Relaxed point defects in Cu2GaAlS4 (I-4)

Each is one defect in a periodic cell, named by the atoms that it adds and removes. Nearby atoms may have rearranged, and its site needn't be the most stable one. Unless it was free, the lattice is the bulk crystal's, which may come from another functional.

One interstitial Fe atom (Al6Cu12FeGa6S24, charge +3, atomic moments summing to 2.9 μB), relaxed in HSE06:
49
Lattice="2.6538 -7.9615 -5.2451 2.6538 7.9615 -5.2451 7.9615 -2.6538 5.2451" pbc="T T T"
Cu 5.308 -0.003 -10.472
Cu 5.329 -2.68 -7.868
Al 7.987 -0.031 -7.839
Cu 5.292 2.673 -7.838
S 3.922 -3.983 -6.586
S 6.639 -1.321 -6.58
S 3.958 1.29 -6.599
Cu 7.947 -2.634 -5.25
Ga 5.323 -0.006 -5.286
Cu 2.666 2.625 -5.255
Ga 5.11 -5.296 -5.225
Ga 10.604 -0.017 -5.23
Fe 7.986 -5.28 -5.083
S 4.021 -1.322 -3.95
S 6.61 1.32 -3.966
S 3.993 3.986 -3.963
S 3.982 -6.68 -3.858
S 6.498 -3.965 -3.895
S 11.942 -3.964 -3.896
S 9.311 -1.359 -3.929
Al 5.298 2.647 -2.764
Cu 2.636 -0.054 -2.679
Cu 7.973 0.005 -2.664
Al 10.588 -2.672 -2.635
Al 5.279 -2.544 -2.557
Cu 7.969 -5.315 -2.506
S 9.357 1.324 -1.389
S 6.653 3.894 -1.355
S 9.279 -9.284 -1.291
S 6.622 -6.683 -1.296
S 3.986 -3.917 -1.333
S 9.301 -3.941 -1.292
S 1.313 -1.316 -1.323
S 6.653 -1.31 -1.315
S 3.953 1.428 -1.32
Cu 5.287 -5.286 -0.022
Cu 10.585 -5.311 0.03
Ga 2.627 -2.62 -0.015
Ga 7.949 -2.644 0.005
Cu 5.296 -0.014 0.004
Ga 8.181 2.64 -0.038
S 9.264 -6.631 1.34
S 6.659 -3.994 1.297
S 3.94 -1.317 1.315
S 9.267 -1.314 1.315
S 6.781 1.31 1.314
Al 7.981 -5.266 2.605
Cu 5.364 -2.603 2.562
Al 7.983 -0.09 2.69

One interstitial Fe atom (Al6Cu12FeGa6S24, charge +2, atomic moments summing to 3.8 μB), relaxed in HSE06:
49
Lattice="2.6538 -7.9615 -5.2451 2.6538 7.9615 -5.2451 7.9615 -2.6538 5.2451" pbc="T T T"
Cu 5.339 -2.667 -7.868
Al 7.962 -0.01 -7.863
Cu 5.309 2.66 -7.856
S 3.92 -3.975 -6.6
S 6.643 -1.305 -6.577
S 3.973 1.293 -6.572
Ga 5.303 -0.003 -5.277
Ga 5.1 -5.292 -5.236
Cu 7.949 -2.623 -5.249
Ga 10.604 0.014 -5.234
Cu 2.662 2.635 -5.243
Fe 7.971 -5.275 -5.079
S 6.619 1.304 -3.953
S 4 3.985 -3.954
S 3.974 -6.674 -3.897
S 6.488 -3.953 -3.905
S 11.94 -3.954 -3.894
S 9.327 -1.354 -3.935
S 4.025 -1.333 -3.939
Al 5.307 2.642 -2.77
Cu 2.63 -0.062 -2.672
Al 10.612 -2.641 -2.614
Cu 7.984 -0.016 -2.646
Cu 7.972 -5.305 -2.504
Al 5.248 -2.563 -2.53
S 9.356 1.324 -1.381
S 6.651 3.891 -1.352
S 9.264 -9.277 -1.299
S 6.611 -6.677 -1.319
S 3.985 -3.943 -1.316
S 9.298 -3.917 -1.306
S 1.312 -1.344 -1.32
S 6.645 -1.326 -1.308
S 3.961 1.429 -1.328
Cu 5.305 -5.301 -0.001
Cu 10.591 -5.291 0.016
Ga 7.948 -2.651 0.021
Ga 2.643 -2.645 -0.025
Cu 5.293 -0.02 0.004
Ga 8.187 2.648 -0.034
Cu 10.609 5.303 -0.002
S 9.264 -6.635 1.31
S 6.671 -4.006 1.319
S 3.93 -1.316 1.316
S 9.255 -1.31 1.327
S 6.777 1.312 1.308
Al 8.005 -5.3 2.593
Cu 5.361 -2.604 2.551
Al 7.978 -0.091 2.696

One interstitial Fe atom (Al6Cu12FeGa6S24, charge +1, atomic moments summing to 2.9 μB), relaxed in HSE06:
49
Lattice="2.6538 -7.9615 -5.2451 2.6538 7.9615 -5.2451 7.9615 -2.6538 5.2451" pbc="T T T"
Cu 5.315 -0.024 -10.463
Cu 5.337 -2.671 -7.856
Al 7.946 -0.013 -7.852
Cu 5.307 2.657 -7.855
S 3.955 -3.995 -6.562
S 6.614 -1.285 -6.565
S 3.947 1.289 -6.585
Ga 5.278 0.009 -5.262
Ga 5.204 -5.296 -5.216
Cu 7.925 -2.65 -5.249
Ga 10.599 0.002 -5.232
Cu 7.933 2.66 -5.237
S 3.943 3.985 -3.997
S 3.989 -6.662 -3.898
S 6.56 -3.979 -3.9
S 11.928 -3.977 -3.893
S 9.305 -1.351 -3.929
S 4.019 -1.342 -3.927
S 6.573 1.334 -3.935
Al 5.272 2.708 -2.754
Al 10.593 -2.655 -2.628
Al 5.284 -2.619 -2.581
Cu 2.679 -0.027 -2.634
Cu 7.953 -0.009 -2.648
Cu 7.934 -5.32 -2.545
S 6.574 4.077 -1.495
S 9.31 1.354 -1.382
S 9.302 -9.278 -1.263
S 6.582 -6.689 -1.289
S 3.979 -3.937 -1.322
S 9.294 -3.936 -1.317
S 1.308 -1.34 -1.338
S 6.631 -1.346 -1.317
S 4.006 1.446 -1.299
Cu 10.595 -5.298 0.015
Ga 2.625 -2.645 -0.029
Ga 7.961 -2.649 0.003
Cu 5.284 -0.04 0.013
Cu 10.585 -0.022 -0.029
Ga 8.107 2.672 -0.04
Fe 5.741 2.644 0.075
S 9.255 -6.632 1.321
S 6.67 -3.999 1.296
S 3.902 -1.323 1.316
S 9.272 -1.327 1.332
S 6.622 1.175 1.485
Cu 5.422 -2.554 2.53
Al 7.982 -5.292 2.591
Al 8.012 -0.086 2.707

One interstitial Fe atom (Al6Cu12FeGa6S24, atomic moments summing to 2.1 μB), loosely relaxed in HSE06:
49
Lattice="2.6538 -7.9615 -5.2451 2.6538 7.9615 -5.2451 7.9615 -2.6538 5.2451" pbc="T T T"
Al 7.985 -0.028 -7.855
Cu 5.357 -2.678 -7.804
S 3.982 -4.088 -6.57
S 6.691 -1.297 -6.524
S 3.997 1.351 -6.509
Ga 5.327 0.002 -5.251
Ga 5.301 5.283 -5.256
Ga 5.363 -5.324 -5.208
Cu 7.998 -2.686 -5.239
Cu 7.952 2.648 -5.239
S 4.031 -1.357 -3.955
S 4.063 -6.65 -3.905
S 6.638 -3.973 -3.906
S 9.359 -1.357 -3.935
S 6.609 1.324 -3.917
S 4.003 3.967 -3.933
S 12.117 -3.813 -3.803
Fe 10.624 -5.374 -3.062
Cu 2.681 -0.022 -2.654
Cu 7.995 -0.029 -2.656
Al 5.303 2.649 -2.662
Cu 2.688 -5.322 -2.623
Cu 7.969 -5.331 -2.572
Al 5.312 -2.665 -2.643
Al 10.704 -2.579 -2.621
S 9.329 -3.893 -1.357
S 1.347 -1.389 -1.362
S 6.639 -1.374 -1.36
S 3.98 1.371 -1.361
S 9.33 1.357 -1.407
S 6.613 3.948 -1.394
S 9.304 -9.321 -1.289
S 6.614 -6.694 -1.287
S 4.009 -3.944 -1.329
Cu 10.627 -5.309 -0.065
Cu 5.214 -0.091 -0.121
Cu 0.121 0.041 -0.068
Ga 7.965 2.643 -0.108
Ga 7.986 -7.982 -0.005
Ga 7.956 -2.639 0
Cu 10.584 0.033 0
S 9.3 -6.641 1.29
S 6.688 -4.006 1.294
S 3.936 -1.35 1.313
S 9.262 -1.327 1.309
S 6.471 1.096 1.41
Al 8 -5.323 2.568
Cu 5.339 -2.667 2.593
Al 7.929 -0.081 2.619

One interstitial Fe atom (Al6Cu12FeGa6S24, charge -1, atomic moments summing to 1.3 μB), relaxed in HSE06:
49
Lattice="2.6538 -7.9615 -5.2451 2.6538 7.9615 -5.2451 7.9615 -2.6538 5.2451" pbc="T T T"
Cu 5.329 2.604 -7.856
Cu 5.37 -2.71 -7.832
Al 7.987 -0.031 -7.847
S 3.962 1.261 -6.56
S 4.025 -4.043 -6.524
S 6.696 -1.318 -6.531
Ga 5.314 -0.019 -5.274
Ga 5.294 5.281 -5.263
Ga 5.389 -5.287 -5.192
Cu 8.009 -2.695 -5.239
Ga 10.648 -0.057 -5.227
Cu 7.95 2.643 -5.226
S 4.005 3.929 -3.974
S 4.089 -6.642 -3.904
S 6.659 -3.956 -3.863
S 12.209 -3.865 -3.888
S 9.399 -1.424 -3.916
S 4.025 -1.349 -3.936
S 6.602 1.292 -3.926
Fe 10.645 -5.337 -3.109
Cu 8.003 -0.078 -2.675
Cu 2.653 0.015 -2.68
Al 5.31 2.643 -2.677
Al 10.704 -2.793 -2.649
Al 5.311 -2.655 -2.628
Cu 7.984 -5.294 -2.487
S 1.357 -1.393 -1.387
S 9.333 1.323 -1.446
S 3.966 1.389 -1.374
S 6.605 3.949 -1.426
S 9.34 -9.254 -1.323
S 6.611 -6.716 -1.254
S 4.005 -3.956 -1.329
S 9.28 -3.878 -1.25
S 6.614 -1.357 -1.338
Cu 10.622 -5.306 -0.068
Cu 5.205 -0.046 -0.112
Cu 0.149 0.089 -0.112
Ga 7.982 2.637 -0.109
Cu 10.582 -0.013 -0.034
Ga 7.922 -2.615 0.056
S 9.307 -6.652 1.296
S 6.656 -4.005 1.337
S 3.928 -1.344 1.302
S 9.213 -1.261 1.337
S 6.4 1.189 1.408
Al 7.993 -5.34 2.565
Cu 5.335 -2.624 2.622
Al 7.92 0.102 2.611

One interstitial Fe atom (Al6Cu12FeGa6S24, charge +4, atomic moments summing to 2 μB), relaxed in HSE06:
49
Lattice="2.6538 -7.9615 -5.2451 2.6538 7.9615 -5.2451 7.9615 -2.6538 5.2451" pbc="T T T"
Cu 5.304 -2.672 -7.857
Al 7.95 -0.007 -7.812
Cu 5.283 2.677 -7.815
S 3.904 -3.961 -6.579
S 6.618 -1.32 -6.553
S 3.961 1.301 -6.56
Ga 5.27 -0.04 -5.263
Cu 2.663 2.65 -5.262
Cu 2.666 -7.952 -5.231
Ga 5.08 -5.273 -5.202
Cu 7.944 -2.625 -5.234
Ga 10.63 -0.001 -5.221
Cu 7.926 2.655 -5.224
Ga 5.273 5.363 -5.204
Fe 7.952 -5.27 -5.066
S 6.476 -3.946 -3.876
S 11.952 -3.95 -3.905
S 3.979 -1.334 -3.897
S 9.318 -1.338 -3.929
S 6.57 1.327 -3.95
S 3.963 3.998 -3.94
S 3.95 -6.66 -3.844
Cu 2.57 -0.047 -2.687
Cu 7.955 0.03 -2.672
Al 5.262 2.667 -2.716
Al 10.605 -2.642 -2.629
Cu 7.961 -5.3 -2.491
Al 5.256 -2.562 -2.515
S 9.354 1.348 -1.402
S 9.281 -9.284 -1.3
S 6.619 -6.672 -1.281
S 3.964 -3.937 -1.256
S 9.303 -3.915 -1.311
S 1.309 -1.318 -1.308
S 6.64 -1.278 -1.321
S 3.92 1.43 -1.296
S 6.639 3.908 -1.337
Cu 10.585 -5.286 0.016
Ga 7.97 -2.614 -0.011
Cu 5.283 -0.009 0.012
Ga 8.167 2.653 -0.031
S 9.288 -6.623 1.329
S 6.663 -3.96 1.286
S 9.268 -1.281 1.307
S 6.767 1.33 1.318
S 3.928 -1.289 1.35
Al 7.997 -5.265 2.582
Cu 5.353 -2.602 2.567
Al 7.967 -0.067 2.69

One interstitial Fe atom (Al6Cu12FeGa6S24, charge -2, atomic moments summing to 2.1 μB), relaxed in HSE06:
49
Lattice="2.6538 -7.9615 -5.2451 2.6538 7.9615 -5.2451 7.9615 -2.6538 5.2451" pbc="T T T"
Cu 5.304 -0.195 -10.303
Cu 5.341 -2.773 -7.836
Al 7.962 -0.038 -7.849
Cu 5.312 2.68 -7.822
S 6.589 -1.275 -6.569
S 3.999 -4.13 -6.482
S 3.918 1.327 -6.546
Fe 7.645 -5.132 -5.394
Cu 8.008 -2.546 -5.277
Ga 5.302 0.055 -5.265
Ga 5.349 -5.412 -5.155
Cu 2.688 -2.71 -5.214
Ga 10.654 -0.037 -5.216
Ga 5.279 5.321 -5.222
S 3.9 3.933 -4.09
S 6.661 1.355 -4.002
S 4.094 -1.376 -3.943
S 9.382 -1.351 -3.882
S 3.969 -6.687 -3.842
S 11.873 -4.116 -3.828
S 6.829 -3.802 -3.697
Al 5.336 2.751 -2.8
Cu 2.648 -0.112 -2.668
Cu 8.047 -5.39 -2.576
Al 10.685 -2.711 -2.623
Al 5.39 -2.596 -2.57
Cu 8.012 0.019 -2.638
Al 10.545 2.632 -2.577
S 6.358 4.429 -1.873
S 4.189 1.249 -1.608
S 6.633 -6.73 -1.286
S 9.38 -3.967 -1.273
S 4.015 -3.885 -1.324
S 1.297 -1.369 -1.331
S 6.704 -1.32 -1.278
S 9.142 1.497 -1.321
S 9.338 -9.425 -1.13
Cu 10.417 0.056 -0.122
Cu 5.342 -5.274 -0.034
Ga 8.035 -2.659 -0.01
Cu 5.423 0.123 -0.037
Ga 7.445 2.767 0.077
S 3.921 -1.165 1.171
S 6.714 -3.97 1.284
S 9.304 -1.36 1.343
S 9.236 -6.608 1.356
S 6.667 0.979 1.659
Cu 5.464 -2.428 2.433
Al 8.015 -0.221 2.817
